Relaxed structures: Fm-3m NbC(100) on Im-3m W(110)

5 cells of NbC(100) on 7 of W(110), with [001] along [1-10]; the film is strained by −0.2% and −1.2% in the plane and +0.4% along its normal. The learned potential PET-MAD placed the film on the substrate, for up to three pairs of terminations. DFT then relaxed up to 6 Å on each side of the interface, with the rest of the substrate held and the rest of the film rigid, and the same atoms of each slab alone.

The interface (30 C, 30 Nb and 42 W atoms), relaxed in r2SCAN+rVV10:
102
Lattice="-3.6475 2.5792 0 -8.2069 -7.7376 0 0 0 38.4" pbc="T T F"
W -10.03 -6.445 6.872
W -7.294 -6.445 6.872
W -8.206 -3.866 6.872
W -5.47 -3.866 6.872
W -6.382 -1.287 6.872
W -3.647 -1.287 6.872
W -4.559 1.292 6.872
W -8.206 -7.736 9.023
W -9.118 -5.157 9.023
W -6.382 -5.157 9.023
W -7.294 -2.578 9.023
W -4.558 -2.578 9.023
W -5.47 0.001 9.023
W -2.734 0.001 9.023
W -7.295 -6.448 11.251
W -8.207 -3.869 11.251
W -5.471 -3.869 11.251
W -6.383 -1.29 11.251
W -3.648 -1.29 11.251
W -4.559 1.29 11.251
W -1.824 1.29 11.251
W -9.136 -5.159 13.485
W -6.398 -5.148 13.467
W -7.298 -2.562 13.486
W -4.547 -2.571 13.489
W -5.455 -0.007 13.511
W -2.723 -0.014 13.511
W -3.654 2.566 13.489
W -7.329 -6.437 15.697
W -8.245 -3.838 15.666
W -5.488 -3.84 15.705
W -6.368 -1.288 15.74
W -1.826 1.278 15.736
W -3.601 -1.308 15.777
W -4.531 1.25 15.765
W -6.496 -5.091 17.795
W -11.794 -5.149 17.909
W -4.532 -2.647 17.932
W -9.149 -5.015 17.956
W -7.427 -2.599 17.955
W -5.336 -0.139 18.107
W -2.56 -0.073 18.099
C -7.562 -4.288 19.527
C -10.663 -4.752 19.733
C -4.515 -3.774 19.852
C -5.19 -0.533 20.271
C -2.099 -0.03 20.261
Nb -8.861 -6.114 20.409
Nb -9.327 -3.044 20.382
Nb -6.288 -2.43 20.411
Nb -3.338 -1.83 20.404
Nb -3.91 1.228 20.403
Nb -4.547 -3.73 22.537
C -9.446 -2.957 22.533
Nb -5.13 -0.6 22.538
Nb -2.014 -0.065 22.529
C -8.916 -6.033 22.553
Nb -10.728 -4.741 22.574
Nb -7.625 -4.246 22.599
C -6.365 -2.428 22.554
C -3.29 -1.888 22.568
C -3.837 1.203 22.567
Nb -8.924 -6.037 24.746
Nb -9.464 -2.936 24.739
Nb -6.365 -2.419 24.747
C -10.748 -4.741 24.773
C -7.641 -4.23 24.77
C -4.548 -3.707 24.77
Nb -3.279 -1.9 24.765
C -5.106 -0.607 24.785
C -2.005 -0.094 24.784
Nb -3.827 1.195 24.766
C -8.928 -6.029 27.023
Nb -10.752 -4.739 27.023
Nb -7.651 -4.223 27.023
Nb -4.551 -3.707 27.023
C -9.475 -2.934 27.023
C -6.375 -2.418 27.023
C -3.274 -1.902 27.023
Nb -5.098 -0.612 27.023
Nb -1.998 -0.096 27.023
C -3.822 1.193 27.023
Nb -8.927 -6.027 29.224
Nb -9.474 -2.933 29.224
Nb -6.373 -2.417 29.224
Nb -3.273 -1.901 29.224
Nb -3.82 1.194 29.224
C -10.75 -4.739 29.276
C -7.65 -4.223 29.276
C -4.549 -3.707 29.276
C -5.096 -0.612 29.276
C -1.996 -0.096 29.276
Nb -10.748 -4.735 31.347
Nb -7.647 -4.219 31.347
Nb -4.547 -3.703 31.347
Nb -5.094 -0.608 31.347
Nb -1.994 -0.092 31.347
C -8.924 -6.027 31.57
C -9.471 -2.932 31.57
C -6.37 -2.416 31.57
C -3.27 -1.9 31.57
C -3.817 1.195 31.57

The strained slab of Fm-3m NbC(100) alone (30 C and 30 Nb atoms), relaxed in r2SCAN+rVV10:
60
Lattice="-3.6475 2.5792 0 -8.2069 -7.7376 0 0 0 25.6" pbc="T T F"
C -10.835 -4.715 7.157
C -7.735 -4.2 7.157
C -4.635 -3.684 7.157
C -5.182 -0.589 7.157
C -2.081 -0.073 7.157
Nb -9.011 -6.005 7.333
Nb -5.911 -5.489 7.333
Nb -6.458 -2.394 7.333
Nb -3.358 -1.878 7.333
Nb -3.905 1.217 7.333
C -9.011 -6.005 9.409
C -5.911 -5.489 9.409
C -6.458 -2.394 9.409
C -3.358 -1.878 9.409
C -3.905 1.217 9.409
Nb -10.835 -4.715 9.475
Nb -7.735 -4.199 9.475
Nb -4.634 -3.684 9.475
Nb -5.182 -0.589 9.475
Nb -2.081 -0.073 9.475
Nb -9.011 -6.005 11.651
Nb -5.911 -5.489 11.651
C -10.835 -4.715 11.705
C -7.735 -4.199 11.705
C -4.634 -3.684 11.705
Nb -6.458 -2.394 11.651
Nb -3.358 -1.878 11.651
C -5.181 -0.589 11.705
C -2.081 -0.073 11.705
Nb -3.905 1.217 11.651
C -9.011 -6.005 13.932
C -5.911 -5.489 13.932
Nb -10.835 -4.715 13.932
Nb -7.735 -4.199 13.932
Nb -4.634 -3.684 13.932
C -6.458 -2.394 13.932
C -3.358 -1.878 13.932
Nb -5.181 -0.589 13.932
Nb -2.081 -0.073 13.932
C -3.905 1.217 13.932
Nb -9.01 -6.004 16.132
Nb -5.909 -5.488 16.132
Nb -6.457 -2.393 16.132
Nb -3.356 -1.877 16.132
Nb -3.903 1.218 16.132
C -10.833 -4.715 16.185
C -7.733 -4.199 16.185
C -4.632 -3.683 16.185
C -5.18 -0.588 16.185
C -2.079 -0.072 16.185
Nb -10.831 -4.711 18.256
Nb -7.731 -4.195 18.256
Nb -4.63 -3.68 18.256
Nb -5.177 -0.585 18.256
Nb -2.077 -0.069 18.256
C -9.007 -6.003 18.479
C -5.907 -5.487 18.479
C -6.454 -2.392 18.479
C -3.353 -1.876 18.479
C -3.9 1.219 18.479
